Relaxed structures: GaSb/Zn0.3125Cd0.6875Se0.9375Te0.0625 on InAs(110)

Each layer is strained to the substrate's lattice, and an alloy is one quasirandom cell.

Bulk Zn0.3125Cd0.6875Se0.9375Te0.0625, strained in its (110) plane (11 Cd, 15 Se, 1 Te and 5 Zn atoms), relaxed in r2SCAN+rVV10:
32
Lattice="8.6069 0 0 0 12.172 0 0 0 8.3553" pbc="T T T"
Se 6.574 10.681 0.947
Se 2.152 4.544 1.034
Cd 8.559 6.047 1.021
Cd 4.348 6.063 1.025
Se 2.033 10.808 1.052
Cd 4.337 12.112 1.056
Zn 8.576 12.141 1.052
Se 6.45 4.402 1.153
Se 8.495 1.375 3.12
Zn 6.466 2.837 3.073
Cd 2.122 2.911 3.143
Se 0.012 7.676 3.107
Se 4.297 7.714 3.102
Cd 2.136 9.233 3.149
Se 4.4 1.464 3.223
Cd 6.477 9.223 3.164
Te 6.468 4.455 5.134
Se 2.159 4.573 5.224
Cd 0.052 6.159 5.246
Cd 4.271 6.177 5.247
Se 2.153 10.899 5.203
Zn 4.338 12.154 5.212
Zn 8.572 12.151 5.215
Se 6.454 10.776 5.323
Se 4.276 1.393 7.213
Se 0.019 1.302 7.318
Cd 2.121 2.93 7.293
Se 4.42 7.812 7.342
Se 8.493 7.775 7.329
Cd 2.135 9.234 7.287
Zn 6.475 9.241 7.292
Cd 6.477 2.835 7.385

A superlattice of the two layers (22 Cd, 32 Ga, 32 Sb, 30 Se, 2 Te and 10 Zn atoms), relaxed in r2SCAN:
128
Lattice="8.6069 0 0 0 12.172 0 0 0 34.0292" pbc="T T T"
Ga 4.321 0.06 1.122
Ga 8.596 0.059 1.1
Sb 6.46 4.709 1.107
Sb 2.156 4.753 1.056
Ga 4.328 6.251 1.088
Ga 8.592 6.252 1.095
Sb 6.457 10.703 1.053
Sb 2.156 10.772 1.178
Sb 4.316 1.724 3.191
Sb 8.606 1.719 3.183
Ga 2.156 3.261 3.234
Sb 4.314 7.784 3.247
Sb 8.606 7.784 3.25
Ga 6.462 3.261 3.295
Ga 2.156 9.295 3.33
Ga 6.462 9.317 3.279
Ga 0.007 0.198 5.367
Ga 4.303 0.198 5.363
Sb 2.154 4.725 5.432
Ga 0.005 6.252 5.401
Ga 4.305 6.254 5.403
Sb 6.458 10.846 5.421
Sb 6.459 4.735 5.47
Sb 2.155 10.838 5.454
Sb 4.307 1.692 7.547
Sb 0.005 1.687 7.562
Ga 2.155 3.213 7.597
Ga 6.461 3.209 7.619
Sb 0.005 7.788 7.553
Sb 4.307 7.788 7.56
Ga 2.156 9.316 7.609
Ga 6.461 9.318 7.58
Ga 0.001 0.178 9.737
Ga 4.306 0.175 9.706
Ga -0.001 6.26 9.706
Ga 4.307 6.26 9.718
Sb 2.153 4.737 9.752
Sb 6.457 4.733 9.772
Sb 2.154 10.825 9.769
Sb 6.456 10.821 9.753
Sb 0.002 1.701 11.903
Sb 4.304 1.694 11.864
Ga 2.157 3.227 11.928
Sb 0 7.777 11.861
Sb 4.306 7.763 11.887
Ga 2.157 9.291 11.919
Ga 6.453 9.296 11.915
Ga 6.452 3.225 11.95
Ga 4.299 0.173 14.013
Ga -0.001 6.276 14.019
Ga 0.004 0.178 14.061
Sb 2.146 4.746 14.1
Sb 6.459 4.748 14.12
Ga 4.302 6.285 14.074
Sb 2.149 10.814 14.075
Sb 6.457 10.826 14.072
Sb 4.299 1.659 16.168
Ga 2.125 3.122 16.196
Ga 6.478 3.112 16.207
Sb 8.598 7.709 16.213
Ga 2.125 9.245 16.206
Ga 6.477 9.252 16.199
Sb -0.001 1.573 16.293
Sb 4.307 7.759 16.257
Se 2.154 4.351 18.347
Cd 4.337 5.923 18.337
Cd 8.572 5.909 18.323
Se 6.565 10.602 18.287
Se 2.031 10.653 18.253
Cd 4.317 12.081 18.284
Zn 8.579 12.091 18.33
Se 6.45 4.241 18.422
Zn 6.462 2.624 20.342
Se 0.016 7.516 20.445
Se 4.288 7.554 20.448
Cd 2.134 9.081 20.396
Se 8.501 1.187 20.481
Cd 2.128 2.695 20.456
Cd 6.473 9.046 20.477
Se 4.4 1.265 20.572
Te 6.465 4.291 22.376
Se 2.157 4.401 22.508
Se 2.15 10.716 22.486
Cd 0.053 5.992 22.585
Cd 4.268 6.01 22.588
Se 6.453 10.591 22.647
Zn 4.339 11.973 22.562
Zn 8.569 11.97 22.562
Se 0.013 1.139 24.642
Se 4.273 1.219 24.554
Cd 6.469 2.683 24.642
Cd 2.119 2.766 24.585
Cd 2.131 9.056 24.579
Zn 6.471 9.054 24.609
Se 4.413 7.63 24.685
Se 8.49 7.591 24.675
Se 6.566 10.502 26.616
Se 2.147 4.373 26.691
Cd 4.345 5.89 26.732
Cd 8.552 5.878 26.741
Se 2.029 10.624 26.709
Zn 8.571 11.959 26.717
Se 6.445 4.222 26.796
Cd 4.33 11.936 26.758
Zn 6.462 2.648 28.711
Se 8.491 1.19 28.781
Cd 2.114 2.723 28.783
Se 0.007 7.499 28.843
Se 4.294 7.544 28.813
Cd 2.129 9.061 28.815
Cd 6.474 9.052 28.835
Se 4.395 1.284 28.935
Te 6.467 4.259 30.764
Se 2.157 4.381 30.855
Cd 4.271 5.96 30.929
Se 2.153 10.737 30.87
Zn 4.339 11.985 30.94
Zn 8.571 11.977 30.882
Cd 0.049 5.952 30.976
Se 6.455 10.604 31
Se 0.022 1.246 32.935
Se 4.285 1.252 32.974
Cd 2.151 2.885 33.045
Se 4.411 7.621 33.026
Se 8.507 7.631 33.043
Cd 2.158 9.133 33.01
Zn 6.455 9.105 33.012
Cd 6.46 2.798 33.139
